Relaxed surfaces of NC4Ti5 (I4/m)

Miller indices refer to the conventional cell with roughly a = 6.8 Å, c = 4.3 Å. A slab's termination, or an adsorbate's site, needn't be the most stable one. Unless it was free, the lattice is the bulk crystal's, which may come from another functional.

A (310) slab (16 C, 4 N and 20 Ti atoms), relaxed in RPBE:
40
Lattice="4.3401 0 0 2.17 10.8538 0 0 0 21.2253" pbc="T T F"
C 2.17 0.007 7.33
C 4.34 2.178 7.312
C 4.34 6.498 7.312
C 2.17 8.678 7.314
Ti 2.17 2.192 7.446
N 2.17 4.344 7.355
Ti 4.34 8.678 7.431
Ti 0 -0.001 7.465
Ti 4.34 4.346 7.458
Ti 2.17 6.492 7.45
N 0 0.002 9.503
C 2.17 2.165 9.512
Ti 4.34 2.177 9.546
C 4.34 4.341 9.518
C 2.17 6.513 9.527
Ti 2.17 8.672 9.542
C 4.34 8.687 9.522
Ti 4.34 10.852 9.535
Ti 2.17 4.346 9.553
Ti 4.34 6.515 9.555
C 2.17 -0.001 11.698
Ti 2.17 2.166 11.672
C 4.34 2.171 11.707
C 2.17 4.347 11.714
Ti 4.34 4.335 11.679
Ti 2.17 6.514 11.69
N 4.34 6.511 11.722
C 2.17 8.679 11.704
Ti 4.34 8.694 11.684
Ti 2.17 10.851 11.67
Ti 2.17 0.021 13.775
Ti 4.34 2.166 13.767
Ti 2.17 4.321 13.779
Ti 4.34 6.513 13.76
Ti 2.17 8.688 13.794
C 4.34 0.015 13.914
N 2.17 2.168 13.87
C 4.34 4.334 13.914
C 2.17 6.505 13.895
C 4.34 8.688 13.911

A (310) slab with H added as an adsorbate (32 C, 1 H, 8 N and 40 Ti atoms), relaxed in RPBE with the first 40 atoms held:
81
Lattice="8.6801 0 0 2.17 10.8538 0 0 0 21.2253" pbc="T T F"
C 2.17 0.007 6.08
C 6.51 0.007 6.08
C 4.34 2.178 6.062
C 8.68 2.178 6.062
N 2.17 4.344 6.105
N 6.51 4.344 6.105
C 4.34 6.498 6.062
C 8.68 6.498 6.062
C 2.17 8.678 6.064
C 6.51 8.678 6.064
Ti 0 -0.001 6.215
Ti 4.34 -0.001 6.215
Ti 2.17 2.192 6.196
Ti 6.51 2.192 6.196
Ti 4.34 4.346 6.208
Ti 8.68 4.346 6.208
Ti 2.17 6.492 6.2
Ti 6.51 6.492 6.2
Ti 4.34 8.678 6.181
Ti 8.68 8.678 6.181
N 0 0.002 8.253
N 4.34 0.002 8.253
C 2.17 2.165 8.262
Ti 4.34 2.177 8.296
C 6.51 2.165 8.262
Ti 8.68 2.177 8.296
Ti 2.17 4.346 8.303
C 4.34 4.341 8.268
Ti 6.51 4.346 8.303
C 8.68 4.341 8.268
C 2.17 6.513 8.277
Ti 4.34 6.515 8.305
C 6.51 6.513 8.277
Ti 8.68 6.515 8.305
Ti 2.17 8.672 8.292
C 4.34 8.687 8.272
Ti 6.51 8.672 8.292
C 8.68 8.687 8.272
Ti 4.34 10.852 8.285
Ti 8.68 10.852 8.285
Ti 4.343 0.005 10.416
C 6.51 0.003 10.444
Ti 8.677 0.004 10.416
Ti 2.169 2.174 10.41
Ti 6.511 2.169 10.413
Ti 4.34 4.326 10.417
Ti 8.679 4.333 10.421
Ti 2.167 6.507 10.435
Ti 6.514 6.509 10.435
Ti 4.34 8.697 10.441
Ti 8.681 8.696 10.419
C 2.17 -0.001 10.456
C 4.341 2.173 10.456
C 8.678 2.173 10.455
C 2.168 4.346 10.462
C 6.511 4.347 10.46
N 4.34 6.508 10.479
N 8.681 6.507 10.468
C 2.171 8.678 10.464
C 6.509 8.678 10.464
Ti 6.51 0.033 12.52
Ti 2.169 0.081 12.513
Ti 4.35 2.169 12.512
Ti 8.669 2.173 12.512
Ti 2.164 4.317 12.524
Ti 6.515 4.319 12.523
Ti 4.339 6.455 12.497
Ti 8.68 6.502 12.504
Ti 2.125 8.689 12.531
Ti 6.555 8.69 12.531
N 2.17 2.167 12.627
N 6.51 2.171 12.622
C 2.163 6.497 12.647
C 6.517 6.497 12.645
C 4.348 0.026 12.66
C 8.673 0.025 12.658
C 4.341 4.339 12.662
C 8.679 4.334 12.661
C 4.339 8.699 12.729
C 8.68 8.69 12.656
H 4.345 8.569 13.845

A (310) slab with H added as an adsorbate (32 C, 1 H, 8 N and 40 Ti atoms), relaxed in RPBE with the first 40 atoms held:
81
Lattice="8.6801 0 0 2.17 10.8538 0 0 0 21.2253" pbc="T T F"
C 2.17 0.007 6.08
C 6.51 0.007 6.08
C 4.34 2.178 6.062
C 8.68 2.178 6.062
N 2.17 4.344 6.105
N 6.51 4.344 6.105
C 4.34 6.498 6.062
C 8.68 6.498 6.062
C 2.17 8.678 6.064
C 6.51 8.678 6.064
Ti 0 -0.001 6.215
Ti 4.34 -0.001 6.215
Ti 2.17 2.192 6.196
Ti 6.51 2.192 6.196
Ti 4.34 4.346 6.208
Ti 8.68 4.346 6.208
Ti 2.17 6.492 6.2
Ti 6.51 6.492 6.2
Ti 4.34 8.678 6.181
Ti 8.68 8.678 6.181
N 0 0.002 8.253
N 4.34 0.002 8.253
C 2.17 2.165 8.262
Ti 4.34 2.177 8.296
C 6.51 2.165 8.262
Ti 8.68 2.177 8.296
Ti 2.17 4.346 8.303
C 4.34 4.341 8.268
Ti 6.51 4.346 8.303
C 8.68 4.341 8.268
C 2.17 6.513 8.277
Ti 4.34 6.515 8.305
C 6.51 6.513 8.277
Ti 8.68 6.515 8.305
Ti 2.17 8.672 8.292
C 4.34 8.687 8.272
Ti 6.51 8.672 8.292
C 8.68 8.687 8.272
Ti 4.34 10.852 8.285
Ti 8.68 10.852 8.285
Ti 2.17 2.165 10.373
Ti 6.51 2.166 10.408
Ti 4.341 4.336 10.429
Ti 8.679 4.334 10.43
Ti 2.17 6.52 10.427
Ti 6.51 6.516 10.43
Ti 4.34 8.688 10.423
C 6.51 8.677 10.449
Ti 8.68 8.692 10.426
C 8.68 10.849 10.443
Ti 2.169 10.851 10.421
Ti 6.511 10.852 10.421
C 2.17 0.006 10.457
C 4.334 2.172 10.471
C 8.686 2.172 10.471
C 2.17 4.342 10.476
C 6.51 4.352 10.46
N 4.341 6.512 10.467
N 8.679 6.51 10.466
C 2.17 8.675 10.451
Ti 4.421 2.168 12.517
Ti 8.599 2.167 12.517
Ti 2.17 4.387 12.529
Ti 6.51 4.351 12.523
Ti 4.345 6.515 12.504
Ti 8.675 6.516 12.503
Ti 2.165 8.683 12.538
Ti 6.515 8.682 12.537
Ti 4.34 10.809 12.525
Ti 8.68 10.845 12.521
N 6.51 2.168 12.632
C 6.51 6.511 12.641
C 4.353 0.003 12.661
C 8.667 0.001 12.664
C 4.352 4.35 12.665
C 8.667 4.348 12.663
C 2.169 6.504 12.65
C 4.34 8.692 12.662
C 8.679 8.683 12.652
N 2.17 2.169 12.857
H 2.169 2.165 13.894
